Relaxed structures: amorphous As30Si16Sb11Se43

A learned potential made each cell by melting and quenching, and set its density. DFT then relaxed only the atoms.

A cell of the glass (As25Sb9Se35Si13), relaxed in r2SCAN-D3:
82
Lattice="13.5596 0 0 0 13.5596 0 0 0 13.5596" pbc="T T T"
As 2.524 6.815 0.009
Se 3.739 0.299 0.121
Si 1.79 1.513 0.082
Se 7.862 10.506 0.528
Si 9.262 1.062 0.65
As 10.164 11.285 0.842
Se 1.861 3.537 1.065
Se 0.113 0.435 1.173
Se 7.126 0.581 1.279
Sb 3.729 8.908 1.261
Sb 12.943 2.86 1.815
Se 1.711 10.392 1.79
Si 7.368 12.026 2.2
Se 8.746 4.571 2.494
Se 10.459 1.224 2.614
Sb 11.458 7.909 2.838
Se 0.376 6.965 2.904
Se 5.291 4.512 3.272
Se 5.415 11.807 3.341
Si 0.88 9.111 3.489
As 7.142 6.012 3.697
Si 9.344 2.865 3.849
As 8.425 9.248 3.91
Se 12.412 10.095 3.908
Sb 4.168 7.876 4
As 8.912 11.691 3.962
As 3.61 5.376 4.739
As 10.692 6.705 5.091
Se 7.707 2.021 5.176
Se 2.301 9.122 5.285
As 6.869 12.151 5.32
Se 11.015 3.218 5.39
Sb 6.325 9.503 5.724
As 9.737 8.805 5.963
As 7.469 5.645 6.14
Se 3.548 12.836 6.213
Si 9.552 1.914 6.588
As 12.544 7.247 6.629
As 5.115 4.954 6.695
Se 0.385 5.276 6.658
As 10.175 13.192 6.809
Se 0.463 1.294 6.935
As 7.855 7.887 7.234
Se 13.501 11.445 7.303
Si 1.644 12.961 7.471
Si 12.367 13.422 7.695
As 10.85 6.471 8.325
Si 4.46 12.57 8.297
Sb 12.345 4.237 8.434
Se 9.142 2.743 8.637
As 5.222 6.603 8.581
Se 5.453 10.551 8.588
Se 5.985 0.685 8.663
Sb 9.513 0.202 9.381
Se 6.552 4.848 9.604
Se 2.569 12.714 9.557
As 3.016 6.464 9.744
Se 12.04 0.317 9.893
As 11.75 7.974 10.027
Se 8.938 10.633 9.981
As 3.187 2.395 10.356
Se 0.101 4.819 10.59
As 6.557 0.239 10.952
As 0.928 9.415 10.975
Sb 6.508 10.985 10.951
As 3.142 4.649 11.398
Se 1.172 1.647 11.453
Sb 9.593 8.58 11.453
Si 5.453 4.93 11.592
Si 12.685 6.527 11.675
Si 3.714 7.653 11.721
Se 3.321 9.92 11.676
Se 12.794 11.013 11.775
Si 4.733 1.479 11.997
Se 5.875 7.064 12.428
As 11.785 3.333 12.897
Se 10.253 13.112 12.853
Se 9.362 2.937 12.962
Se 6.003 3.191 12.986
As 0.487 7.985 12.954
As 11.436 9.584 13.168
Se 11.361 5.667 13.368

A cell of the glass (As23Sb9Se34Si13), relaxed in r2SCAN-D3:
79
Lattice="13.3983 0 0 0 13.3983 0 0 0 13.3983" pbc="T T T"
Se 10.501 3.519 0.035
Sb 4.084 3.039 0.208
Se 1.575 10.726 0.342
Sb 6.572 4.541 0.459
Se 2.874 6.513 0.556
Si 12.828 10.011 0.566
Se 11.315 11.563 1.309
As 12.502 6.44 1.368
As 8.4 1.214 1.809
As 6.33 9.628 1.775
As 0.992 3.355 1.944
Si 1.284 5.692 2.003
Se 6.184 0.364 2.094
Se 2.705 0.181 2.345
Si 10.435 3.582 2.257
Se 12.789 8.616 2.387
Se 4.084 9.503 2.495
Si 3.753 7.228 2.559
As 3.216 2.548 2.725
As 5.7 5.881 2.946
Se 8.268 3.353 3.034
As 11.769 1.749 3.107
As 7.26 7.775 3.214
As 11.505 5.409 3.376
Se 2.092 6.568 3.984
As 13.153 3.615 4.079
Se 1.552 10.863 4.358
Sb 9.804 9.844 4.538
Si 2.576 12.89 4.52
Se 10.348 0.878 4.894
Se 7.694 11.335 5.088
As 5.769 8.235 5.186
Sb 6.728 5.831 5.577
Se 1.409 1.032 5.749
As 11.637 11.423 5.668
Se 4.498 12.797 5.779
Se 4.595 3.043 6.155
Se 12.582 9.267 6.392
Si 7.235 9.568 6.489
Si 1.287 10.075 6.524
Si 3.444 1.145 6.779
As 9.257 8.439 6.822
Sb 11.529 2.07 6.858
Se 9.295 3.378 7.317
Se 2.541 8.306 7.255
As 9.991 12.074 7.413
Se 1.489 4.228 7.804
Se 11.82 6.154 7.82
Se 5.592 5.9 8.17
Se 1.55 11.583 8.209
Si 4.885 3.691 8.302
Se 6.149 9.967 8.479
Se 11.489 0.165 8.606
As 10.085 9.902 8.645
Si 10.396 4.645 8.799
Se 3.217 1.053 9.058
Si 13.288 5.087 9.191
Se 6.568 2.762 9.564
As 2.918 3.417 9.56
Sb 2.416 9.535 9.579
Si 8.013 10.339 9.792
Si 6.91 4.99 9.955
As 13.329 8.469 10.003
Se 11.915 3.461 10.062
Se 8.986 5.842 10.182
Se 8.137 12.544 10.468
Se 0.822 6.386 10.839
As 12.18 11.439 10.885
Se 5.647 5.798 11.602
Sb 1.232 12.249 11.684
As 11.911 9.253 11.897
As 8.145 9.363 12.019
Se 5.17 11.186 12.454
Se 0.093 0.965 12.624
As 7.542 11.729 12.658
Sb 11.175 13.183 12.673
Sb 7.96 2.143 12.751
As 5.832 8.859 12.812
As 5.478 0.819 13.249

A cell of the glass (As25Sb9Se35Si13), relaxed in r2SCAN-D3:
82
Lattice="13.5596 0 0 0 13.5596 0 0 0 13.5596" pbc="T T T"
As 12.696 11.184 0.313
Si 2.053 6.5 0.442
As 13.379 2.257 0.997
Se 7.512 4.894 1.035
Se 4.019 7.514 1.013
As 1.212 10.035 1.019
As 5.709 1.73 1.191
Sb 6.259 12.657 1.422
As 7.997 2.551 1.67
As 11.363 1.165 1.93
Se 3.815 12.083 2.032
Sb 12.832 4.628 2.243
Si 12.294 12.557 2.221
Se 1.771 5.335 2.375
Se 7.112 8.141 2.954
Si 7.481 5.849 3.103
As 11.515 9.171 3.13
As 10.465 11.387 3.272
Sb 0.515 9.91 3.62
As 0.621 12.595 3.619
As 6.828 11.947 3.938
Se 9.522 5.426 4.011
Se 13.523 3.157 4.248
Se 3.51 8.606 4.214
As 11.574 1.761 4.359
Se 5.673 5.373 4.468
Si 5.576 7.652 4.583
Sb 4.226 12.435 4.605
Se 3.886 1.538 4.763
Se 7.577 2.154 5.295
Si 11.36 8.651 5.434
As 12.945 0.037 5.515
Si 11.205 12.005 5.462
Si 7.646 13.427 5.573
Se 12.478 6.676 5.774
As 8.818 6.142 6.205
Si 5.536 1.732 6.285
Se 2.468 5.858 6.289
As 2.318 8.268 6.27
Se 9.255 8.524 6.272
Se 6.25 8.705 6.534
Se 12.262 10.359 6.66
Se 9.435 12.659 6.766
Se 5.988 13.226 7.192
Se 2.06 11.538 7.27
Se 11.172 3.588 7.448
As 10.923 5.974 7.49
As 4.318 8.45 7.846
Se 4.898 3.275 7.871
As 2.137 5.473 8.637
Se 8.123 1.733 9.154
Si 1.863 12.519 9.207
Se 7.929 5.307 9.299
As 4.351 6.464 9.271
Se 0.68 7.28 9.293
Si 6.62 3.417 9.403
As 0.757 1.097 9.47
Sb 9.894 3.561 9.741
As 4.565 10.076 9.705
Se 10.98 13.413 9.858
Se 7.588 12.039 10.033
Se 3.873 13.382 9.963
As 7.022 9.677 10.196
Se 0.991 10.978 10.734
As 3.627 8.116 10.963
As 2.581 1.479 11.119
Si 9.613 12.028 11.104
Si 12.766 0.543 11.156
Se 10.315 9.869 11.201
Sb 13.438 5.862 11.31
Se 5.765 3.527 11.541
Se 2.169 5.053 12.214
As 6.106 1.227 12.31
Si 0.365 12.476 12.333
Se 12.314 2.485 12.351
Sb 5.632 7.277 12.541
As 6.491 9.82 12.592
Sb 8.69 1.821 12.691
Se 2.077 0.183 13.137
Se 9.441 12.794 13.279
Sb 9.015 9.658 13.442
Se 0.267 7.88 13.556

A cell of the glass (As25Sb9Se36Si13), relaxed in r2SCAN-D3:
83
Lattice="13.62 0 0 0 13.62 0 0 0 13.62" pbc="T T T"
As 10.908 11.912 0.007
As 8.454 4.626 0.054
Se 0.427 6.458 0.106
Sb 13.234 10.48 0.309
As 5.594 3.197 0.551
Si 11.847 6.93 0.786
Si 3.912 8.855 0.899
Se 4.98 6.86 1.047
Se 0.313 2.9 1.08
Se 5.278 10.691 1.084
As 10.272 3.606 1.306
As 5.585 0.999 1.631
As 8.07 1.007 1.623
Sb 2.291 4.243 2.045
As 7.053 4.597 2.128
Si 0.727 7.483 2.184
As 12.3 8.768 2.208
Se 11.549 0.421 2.438
Se 10.872 5.674 2.403
Sb 0.565 0.811 2.532
As 2.534 8.913 2.801
As 8.598 2.934 3.081
Sb 4.22 6.941 3.56
Se 0.865 5.749 3.692
Se 2.965 2.641 4.029
Sb 5.604 2.099 4.085
Se 6.129 8.581 4.218
Se 2.296 11.871 4.491
Si 11.809 0.021 4.631
Se 5.924 13.147 4.744
Se 12.182 11.374 4.826
Se 13.513 1.514 5.015
Se 9.961 0.412 5.829
Se 10.427 7.072 5.835
Si 0.606 11.129 5.822
Se 8.513 10.535 6.005
Se 0.327 8.872 6.081
Sb 2.32 0.227 6.209
Si 6.605 7.723 6.255
Se 6.235 5.474 6.538
Si 8.77 8.389 6.705
As 5.046 13.42 6.928
As 5.549 2.164 7.004
Se 3.764 9.776 7.049
Se 2.634 6.204 7.066
Sb 10.241 11.949 7.344
Si 2.044 8.372 7.516
Se 0.874 12.286 7.752
Se 3.469 2.882 7.865
Si 10.314 6.275 7.974
Se 9.411 4.176 8.121
Si 4.701 6.317 8.064
As 5.471 8.568 8.22
Se 12.721 2.259 8.33
As 6.476 12.161 8.602
Se 8.489 13.37 8.733
Se 9.064 7.941 8.941
Se 12.344 5.936 8.964
Si 11.389 3.879 9.227
As 11.934 0.339 9.544
As 12.771 9.478 9.465
Se 1.289 8.383 9.66
Se 6.424 2.163 10.165
Se 4.962 5.679 10.224
Se 3.498 0.077 10.309
Si 5.791 13.589 10.373
Sb 4.068 3.222 10.455
As 10.232 1.277 11.171
As 3.828 10.451 11.15
Se 0.736 11.874 11.239
As 13.599 0.514 11.344
Se 11.153 3.498 11.463
As 10.202 10.731 11.564
As 12.096 9.202 11.708
Se 6.913 8.733 11.834
Se 6.825 12.665 12.216
As 2.887 12.43 12.277
As 10.661 7.228 12.372
Se 2.77 8.823 12.543
Si 5.789 10.603 12.477
As 11.758 0.518 12.998
As 7.668 2.335 13.141
Sb 8.995 9.099 13.354

A cell of the glass (As25Sb9Se35Si13), relaxed in r2SCAN-D3:
82
Lattice="13.5596 0 0 0 13.5596 0 0 0 13.5596" pbc="T T T"
Se 6.987 8.902 0.143
Si 0.643 1.642 0.15
Se 1.851 8.126 0.283
As 8.827 5.241 0.609
Sb 5.09 7.181 0.723
Sb 5.42 0.861 0.783
Se 1.194 3.596 1.203
Si 0.761 11.766 1.231
Se 8.064 0.612 1.516
As 13.361 0.277 1.858
Se 12.825 10.253 2.055
Se 2.886 11.802 2.074
Se 10.175 3.996 2.151
Sb 6.702 5.317 2.264
Si 0.714 8.481 2.252
Sb 2.243 0.662 2.91
Se 13.147 6.712 3.112
Se 6.353 10.499 3.217
Se 3.501 5.537 3.27
As 4.476 7.775 3.285
Sb 8.434 2.612 3.434
As 2.367 9.022 3.853
Se 7.67 6.796 4.239
Se 10.075 9.291 4.214
Si 7.839 9.101 4.364
Se 10.329 1.251 4.557
Sb 1.607 6.604 4.753
As 10.291 11.609 4.855
Se 1.403 0.145 5.253
As 5.098 10.332 5.323
As 6.844 13.521 5.277
Se 4.371 2.495 5.447
Se 11.188 4.799 5.946
Se 0.186 10.305 6.152
Si 3.385 0.595 6.265
As 7.804 3.787 6.263
As 8.428 11.967 6.521
Si 6.347 1.934 6.574
As 7.184 9.793 6.556
As 5.086 12.483 6.575
Si 11.835 11.114 6.687
Sb 10.14 2.572 6.78
Se 0.741 3.432 7.029
Se 13.3 7.196 7.422
As 4.641 5.652 7.453
Si 12.73 4.995 7.598
Se 11.991 13.158 7.878
Se 3.504 7.624 8.141
As 10.141 10.268 8.214
Se 2.8 0.705 8.483
As 6.754 6.405 8.477
As 7.869 4.221 8.754
As 1.94 2.892 9.06
As 9.943 7.97 9.115
Sb 5.962 2.315 9.171
As 4.075 4.166 9.315
Si 12.165 7.225 9.386
Si 10.544 12.28 9.387
Se 8.613 0.003 9.6
Se 11.892 4.954 9.736
Sb 4.641 10.416 9.987
Se 7.184 10.218 10.134
As 3.913 7.868 10.526
As 5.993 6.566 10.844
Se 13.303 8.632 10.818
Se 1.682 5.388 11.524
Se 9.64 8.045 11.499
Si 7.373 8.402 11.501
As 2.399 12.603 11.525
Se 11.182 12.388 11.568
As 8.844 12.956 11.931
Se 12.787 2.403 12.074
Se 5.731 13.238 12.079
Si 0.447 7.128 12.352
As 7.979 3.495 12.513
As 4.302 11.346 12.518
Se 0.662 11.376 12.569
Se 2.678 1.159 12.726
Si 0.158 4.331 12.862
As 9.333 1.543 13.266
Se 5.715 3.209 13.318
Se 12.234 6.005 13.255

A cell of the glass (As23Sb9Se34Si13), relaxed in r2SCAN-D3:
79
Lattice="13.3983 0 0 0 13.3983 0 0 0 13.3983" pbc="T T T"
As 0.637 6.039 0.307
Se 2.635 11.585 0.311
As 8.022 2.298 0.836
As 7.61 8.868 0.783
Si 11.792 6.296 1.022
As 8.921 11.003 1.15
Si 10.258 2.845 1.465
Se 12.821 11.885 1.495
Se 7.155 12.458 1.866
Se 12.054 8.251 2.152
Si 1.551 12.302 2.165
As 1.363 5.058 2.394
As 10.742 4.888 2.623
As 6.083 8.783 2.664
Se 1.792 1.117 2.784
Se 10.667 1.094 2.896
As 8.422 7.991 2.944
As 7.497 3.271 3.029
As 5.094 2.761 3.43
Sb 0.806 7.462 3.513
As 9.289 10.259 3.522
As 12.805 4.059 3.681
Sb 6.778 11.025 4.002
Se 2.53 11.346 4.024
As 8.662 1.391 4.255
Si 2.905 0.165 4.542
Se 5.152 0.579 4.541
As 6.909 5.65 4.911
As 12.399 11.375 5.029
As 12.948 5.95 5.324
Se 5.11 4.181 5.398
Sb 11.139 9.082 5.573
Se 1.824 5.243 5.84
Se 4.325 8.518 5.761
Si 9.407 2.752 6.139
As 10.428 12.501 6.112
Se 8.905 4.992 6.217
Se 1.75 0.863 6.427
Se 11.638 2.76 6.695
Sb 6.308 7.377 6.943
As 9.201 10.467 6.877
As 0.403 11.106 7.104
Sb 2.665 7.229 7.368
Se 13.049 8.829 7.5
Se 8.578 1.519 7.919
Se 5.152 1.931 8.023
Si 2.897 1.429 8.393
Se 4.705 5.904 8.371
Sb 11.887 12.509 8.434
Se 6.168 11.836 8.515
Se 1.621 3.249 8.868
Sb 10.789 2.203 9.108
Sb 10.527 10.124 9.23
Si 5.373 0.271 9.66
Se 9.98 4.701 9.754
Se 2.921 9.663 9.78
Se 0.937 6.576 10.171
As 3.095 13.277 10.208
Sb 6.341 3.495 10.295
Se 6.593 8.544 10.266
Si 6.989 10.808 10.411
Se 9.041 11.526 10.943
Si 2.193 3.381 11.089
Se 6.814 1.114 11.196
Si 4.655 9.307 11.243
Si 1.807 8.371 11.321
Se 13.222 12.945 11.301
As 0.28 4.725 11.648
As 4.254 4.345 11.796
Si 9.99 4.545 11.983
Se 5.533 11.245 12.125
As 2.33 1.27 12.195
Se 13.339 9.344 12.162
Se 10.467 6.703 12.607
Se 3.583 7.974 12.74
Se 11.272 2.775 12.784
Se 7.773 4.3 12.8
Si 0.473 11.501 12.84
Se 4.1 2.524 13.36
